Relaxed structures: R-3m Bi2Te3(0001) on P42/mnm FeGa3(111)

4 cells of Bi2Te3(0001) on 1 of FeGa3(111), with [11-20] along [1-10]; the film is strained by +2.4% and −0.7% in the plane and −0.9% along its normal. The learned potential PET-MAD placed the film on the substrate, for up to three pairs of terminations. DFT then relaxed up to 6 Å on each side of the interface, with the rest of the substrate held and the rest of the film rigid, and the same atoms of each slab alone.

The interface (24 Bi, 28 Fe, 84 Ga and 36 Te atoms), relaxed in r2SCAN+rVV10:
172
Lattice="8.7224 0 0 4.3612 7.7951 0 0 0 69.12" pbc="T T F"
Ga 10.924 5.12 6.832
Ga 4.217 6.536 7.145
Ga 2.923 2.699 7.82
Ga 5.749 2.848 7.873
Fe 4.367 0.881 7.989
Ga 8.668 6.261 8.16
Ga 2.164 0.162 8.314
Ga 6.554 0.242 8.382
Ga 8.719 2.065 8.623
Fe 7.532 4.137 8.747
Fe 9.943 4.152 8.664
Fe 4.374 7.55 9.166
Ga 5.764 5.511 9.489
Ga 11.694 5.523 9.584
Ga 4.37 1.202 10.246
Ga 2.116 2.92 10.445
Ga 6.628 2.917 10.476
Ga 8.739 4.817 10.64
Ga 1.365 0.308 11.178
Ga 7.371 0.311 11.194
Fe 4.361 6.081 11.512
Ga 4.366 3.753 11.955
Fe 2.985 1.719 12.222
Fe 5.738 1.713 12.23
Ga 6.524 5.641 12.237
Ga 10.92 5.647 12.261
Ga 8.722 7.496 12.499
Fe 8.722 5.169 12.908
Ga 7.368 3.136 13.184
Ga 10.077 3.136 13.184
Ga 4.361 6.572 13.869
Ga 2.181 0.507 14.04
Ga 6.542 0.507 14.04
Ga 4.361 2.238 14.212
Ga 7.368 5.673 14.897
Ga 10.077 5.673 14.897
Fe 8.722 3.64 15.173
Ga 8.722 1.314 15.581
Ga 2.181 3.185 15.848
Ga 6.542 3.185 15.848
Fe 5.728 7.082 15.848
Fe 11.717 7.082 15.848
Ga 4.361 5.056 16.114
Fe 4.361 2.729 16.523
Ga 3.007 0.696 16.799
Ga 5.716 0.696 16.799
Ga 8.722 4.132 17.484
Ga 6.542 5.863 17.655
Ga 10.903 5.863 17.655
Ga 4.361 7.593 17.827
Ga 3.007 3.233 18.511
Ga 5.716 3.233 18.511
Fe 4.361 1.2 18.788
Ga 8.722 6.669 19.196
Ga 2.181 0.745 19.462
Ga 6.542 0.745 19.462
Fe 7.356 4.643 19.462
Fe 10.089 4.643 19.462
Ga 8.722 2.616 19.729
Fe 8.722 0.289 20.137
Ga 5.716 6.051 20.414
Ga 11.729 6.051 20.414
Ga 4.361 1.692 21.098
Ga 2.181 3.422 21.27
Ga 6.542 3.422 21.27
Ga 8.722 5.153 21.441
Ga 1.355 0.793 22.126
Ga 7.368 0.793 22.126
Fe 4.361 6.556 22.402
Ga 4.361 4.229 22.811
Fe 2.995 2.203 23.077
Fe 5.728 2.203 23.077
Ga 6.542 6.1 23.077
Ga 10.903 6.1 23.077
Ga 4.361 0.176 23.344
Fe 8.722 5.644 23.752
Ga 7.368 3.611 24.028
Ga 10.077 3.611 24.028
Ga 4.361 7.047 24.713
Ga 2.181 0.982 24.885
Ga 6.542 0.982 24.885
Ga 4.361 2.713 25.056
Ga 7.368 6.149 25.741
Ga 10.077 6.149 25.741
Fe 8.722 4.115 26.017
Ga 8.725 1.786 26.439
Ga 2.203 3.645 26.645
Ga 6.518 3.647 26.637
Fe 5.732 7.572 26.712
Fe 11.717 7.572 26.704
Ga 4.365 5.553 26.995
Fe 4.364 3.221 27.352
Ga 3.008 1.178 27.723
Ga 5.731 1.182 27.734
Ga 8.706 4.492 28.293
Ga 6.604 6.375 28.493
Ga 10.807 6.381 28.456
Ga 8.699 0.282 28.729
Ga 2.972 3.732 29.294
Ga 5.772 3.703 29.293
Fe 4.37 1.738 29.661
Fe 7.481 5.12 30.249
Fe 9.97 5.144 30.241
Ga 8.706 7.216 30.259
Ga 2.15 1.363 30.5
Ga 6.499 1.384 30.603
Ga 8.713 3.077 30.832
Fe 8.685 0.647 31.12
Ga 5.793 6.64 31.082
Ga 11.601 6.617 31.097
Ga 4.219 2.438 31.948
Ga 2.307 4.031 32.039
Te 6.267 4.327 32.4
Te 8.671 0.883 33.798
Te 4.413 0.882 34.066
Te 10.517 4.89 34.455
Bi 7.196 5.278 35.042
Bi 2.166 2.115 35.723
Bi 6.577 2.296 35.817
Bi 4.266 6.241 35.771
Te 4.318 3.455 37.649
Te 6.537 7.325 37.678
Te 8.724 3.4 37.818
Te 10.818 7.355 37.842
Bi 4.336 0.896 39.777
Bi 8.697 0.896 39.777
Bi 6.516 4.793 39.777
Bi 10.877 4.793 39.777
Te 2.155 2.213 41.476
Te 6.516 2.213 41.476
Te 4.336 6.111 41.476
Te 8.697 6.111 41.476
Te 4.336 3.448 44.46
Te 8.697 3.448 44.46
Te 6.516 7.346 44.46
Te 10.877 7.346 44.46
Bi 4.335 0.869 46.159
Bi 8.697 0.869 46.159
Bi 6.516 4.767 46.159
Bi 10.877 4.767 46.159
Te 2.155 2.181 48.183
Te 6.516 2.181 48.183
Te 4.336 6.078 48.183
Te 8.697 6.078 48.183
Bi 4.336 3.494 50.208
Bi 8.697 3.494 50.208
Bi 6.516 7.391 50.208
Bi 10.877 7.391 50.208
Te 4.336 0.914 51.907
Te 8.697 0.914 51.907
Te 6.516 4.812 51.907
Te 10.878 4.812 51.907
Te 2.155 2.149 54.891
Te 6.516 2.149 54.891
Te 4.336 6.047 54.891
Te 8.697 6.047 54.891
Bi 4.335 3.468 56.591
Bi 8.697 3.468 56.591
Bi 6.516 7.365 56.591
Bi 10.877 7.365 56.591
Te 4.339 0.904 58.607
Te 8.7 0.904 58.607
Te 6.52 4.801 58.607
Te 10.881 4.801 58.607
Bi 2.163 2.239 60.658
Bi 6.524 2.239 60.658
Bi 4.343 6.136 60.658
Bi 8.704 6.136 60.658
Te 4.344 3.564 62.344
Te 8.705 3.564 62.344
Te 6.524 7.461 62.344
Te 10.886 7.461 62.344

The strained slab of R-3m Bi2Te3(0001) alone (24 Bi and 36 Te atoms), relaxed in r2SCAN+rVV10:
60
Lattice="8.7224 0 0 4.3612 7.7951 0 0 0 43.2" pbc="T T F"
Te 4.304 0.765 7.441
Te 8.665 0.765 7.441
Te 6.485 4.663 7.441
Te 10.846 4.663 7.441
Bi 2.127 2.094 9.13
Bi 6.489 2.094 9.129
Bi 4.308 5.991 9.13
Bi 8.669 5.991 9.13
Te 4.304 3.424 11.159
Te 8.666 3.424 11.159
Te 6.485 7.321 11.159
Te 10.846 7.322 11.159
Bi 4.309 0.872 13.191
Bi 8.671 0.872 13.191
Bi 6.49 4.77 13.191
Bi 10.851 4.77 13.191
Te 2.129 2.19 14.89
Te 6.49 2.19 14.89
Te 4.309 6.088 14.89
Te 8.671 6.088 14.89
Te 4.309 3.425 17.874
Te 8.671 3.425 17.874
Te 6.49 7.323 17.874
Te 10.851 7.323 17.874
Bi 4.309 0.846 19.574
Bi 8.67 0.846 19.574
Bi 6.49 4.744 19.574
Bi 10.851 4.744 19.574
Te 2.129 2.158 21.597
Te 6.49 2.158 21.597
Te 4.309 6.055 21.597
Te 8.67 6.055 21.597
Bi 4.309 3.471 23.622
Bi 8.671 3.471 23.622
Bi 6.49 7.368 23.622
Bi 10.851 7.368 23.622
Te 4.309 0.891 25.321
Te 8.671 0.891 25.321
Te 6.49 4.789 25.321
Te 10.851 4.789 25.321
Te 2.129 2.126 28.306
Te 6.49 2.126 28.306
Te 4.309 6.024 28.306
Te 8.671 6.024 28.306
Bi 4.309 3.445 30.005
Bi 8.67 3.445 30.005
Bi 6.49 7.342 30.005
Bi 10.851 7.342 30.005
Te 4.313 0.881 32.021
Te 8.674 0.881 32.021
Te 6.493 4.778 32.021
Te 10.854 4.778 32.021
Bi 2.136 2.216 34.072
Bi 6.497 2.216 34.072
Bi 4.317 6.113 34.072
Bi 8.678 6.113 34.072
Te 4.317 3.541 35.758
Te 8.679 3.541 35.758
Te 6.498 7.438 35.758
Te 10.859 7.438 35.758

The interface (24 Bi, 28 Fe, 84 Ga and 36 Te atoms), relaxed in r2SCAN+rVV10:
172
Lattice="8.7224 0 0 4.3612 7.7951 0 0 0 69.12" pbc="T T F"
Ga 8.53 4.036 6.879
Ga 11.066 5.722 7.169
Ga 2.98 2.738 7.924
Ga 5.714 2.808 7.989
Fe 4.352 0.864 8.108
Ga 6.657 0.267 8.341
Ga 2.052 0.229 8.378
Ga 8.558 6.334 8.523
Fe 10.093 4.198 8.735
Fe 7.408 4.171 8.842
Ga 8.726 2.107 8.966
Fe 4.354 7.605 9.421
Ga 5.718 5.622 9.493
Ga 11.726 5.593 9.745
Ga 4.369 1.186 10.367
Ga 2.19 2.958 10.558
Ga 6.57 2.953 10.611
Ga 8.767 4.741 10.734
Ga 1.373 0.349 11.321
Ga 7.337 0.353 11.323
Fe 4.362 6.111 11.667
Ga 4.366 3.784 12.108
Ga 6.54 5.638 12.315
Fe 2.999 1.735 12.357
Fe 5.717 1.728 12.369
Ga 10.918 5.651 12.393
Ga 8.722 7.496 12.623
Fe 8.722 5.169 13.031
Ga 7.368 3.136 13.308
Ga 10.077 3.136 13.308
Ga 4.361 6.572 13.992
Ga 2.181 0.507 14.164
Ga 6.542 0.507 14.164
Ga 4.361 2.238 14.335
Ga 7.368 5.673 15.02
Ga 10.077 5.673 15.02
Fe 8.722 3.64 15.296
Ga 8.722 1.314 15.705
Ga 2.181 3.185 15.971
Ga 6.542 3.185 15.971
Fe 5.728 7.082 15.971
Fe 11.717 7.082 15.971
Ga 4.361 5.056 16.238
Fe 4.361 2.729 16.646
Ga 3.007 0.696 16.922
Ga 5.716 0.696 16.922
Ga 8.722 4.132 17.607
Ga 6.542 5.863 17.779
Ga 10.903 5.863 17.779
Ga 4.361 7.593 17.95
Ga 3.007 3.233 18.635
Ga 5.716 3.233 18.635
Fe 4.361 1.2 18.911
Ga 8.722 6.669 19.32
Ga 2.181 0.745 19.586
Ga 6.542 0.745 19.586
Fe 7.356 4.643 19.586
Fe 10.089 4.643 19.586
Ga 8.722 2.616 19.852
Fe 8.722 0.289 20.261
Ga 5.716 6.051 20.537
Ga 11.729 6.051 20.537
Ga 4.361 1.692 21.222
Ga 2.181 3.422 21.393
Ga 6.542 3.422 21.393
Ga 8.722 5.153 21.565
Ga 1.355 0.793 22.25
Ga 7.368 0.793 22.25
Fe 4.361 6.556 22.526
Ga 4.361 4.229 22.934
Fe 2.995 2.203 23.201
Fe 5.728 2.203 23.201
Ga 6.542 6.1 23.201
Ga 10.903 6.1 23.201
Ga 4.361 0.176 23.467
Fe 8.722 5.644 23.876
Ga 7.368 3.611 24.152
Ga 10.077 3.611 24.152
Ga 4.361 7.047 24.837
Ga 2.181 0.982 25.008
Ga 6.542 0.982 25.008
Ga 4.361 2.713 25.18
Ga 7.368 6.149 25.864
Ga 10.077 6.149 25.864
Fe 8.722 4.115 26.141
Ga 8.716 1.787 26.557
Ga 2.199 3.627 26.766
Fe 5.728 7.564 26.819
Fe 11.712 7.566 26.824
Ga 6.55 3.642 26.864
Ga 4.366 5.533 27.096
Fe 4.373 3.205 27.503
Ga 2.979 1.169 27.861
Ga 5.724 1.182 27.865
Ga 8.758 4.654 28.394
Ga 6.6 6.332 28.574
Ga 10.852 6.379 28.611
Ga 8.728 0.255 28.808
Ga 3.014 3.751 29.352
Ga 5.732 3.689 29.673
Fe 4.322 1.708 29.801
Fe 7.465 5.13 30.355
Fe 10.079 5.113 30.423
Ga 8.695 7.2 30.359
Ga 8.557 2.97 30.498
Ga 2.211 1.259 30.664
Ga 6.41 1.266 30.732
Fe 8.696 0.662 31.122
Ga 5.777 6.491 31.257
Ga 11.697 6.577 31.278
Ga 2.531 3.746 31.87
Ga 8.507 4.836 32.459
Te 8.715 2.04 33.314
Te 4.326 3.305 33.821
Te 6.589 7.105 34.068
Te 10.802 7.066 34.072
Bi 8.682 5.466 35.224
Bi 2.19 1.882 35.595
Bi 6.644 1.739 35.712
Bi 4.332 5.673 35.822
Te 8.712 0.624 37.623
Te 4.335 0.634 37.701
Te 6.498 4.459 37.691
Te 10.898 4.472 37.708
Bi 4.351 3.131 39.711
Bi 8.713 3.131 39.711
Bi 6.532 7.029 39.711
Bi 10.893 7.029 39.711
Te 2.171 1.813 41.41
Te 6.532 1.813 41.41
Te 4.351 5.711 41.41
Te 8.713 5.711 41.41
Te 4.351 0.579 44.394
Te 8.713 0.579 44.394
Te 6.532 4.476 44.394
Te 10.893 4.476 44.394
Bi 4.351 3.158 46.093
Bi 8.712 3.158 46.093
Bi 6.532 7.055 46.093
Bi 10.893 7.055 46.093
Te 2.171 1.846 48.117
Te 6.532 1.846 48.117
Te 4.351 5.744 48.117
Te 8.712 5.744 48.117
Bi 4.351 0.533 50.142
Bi 8.713 0.533 50.142
Bi 6.532 4.431 50.142
Bi 10.893 4.431 50.142
Te 4.351 3.113 51.841
Te 8.713 3.113 51.841
Te 6.532 7.01 51.841
Te 10.893 7.01 51.841
Te 2.171 1.878 54.825
Te 6.532 1.878 54.825
Te 4.351 5.775 54.825
Te 8.713 5.775 54.825
Bi 4.351 0.559 56.525
Bi 8.712 0.559 56.525
Bi 6.532 4.457 56.525
Bi 10.893 4.457 56.525
Te 4.355 3.123 58.541
Te 8.716 3.123 58.541
Te 6.535 7.021 58.541
Te 10.896 7.021 58.541
Bi 2.178 1.788 60.592
Bi 6.539 1.788 60.592
Bi 4.359 5.686 60.592
Bi 8.72 5.686 60.592
Te 4.359 0.463 62.278
Te 8.721 0.463 62.278
Te 6.54 4.361 62.278
Te 10.901 4.361 62.278
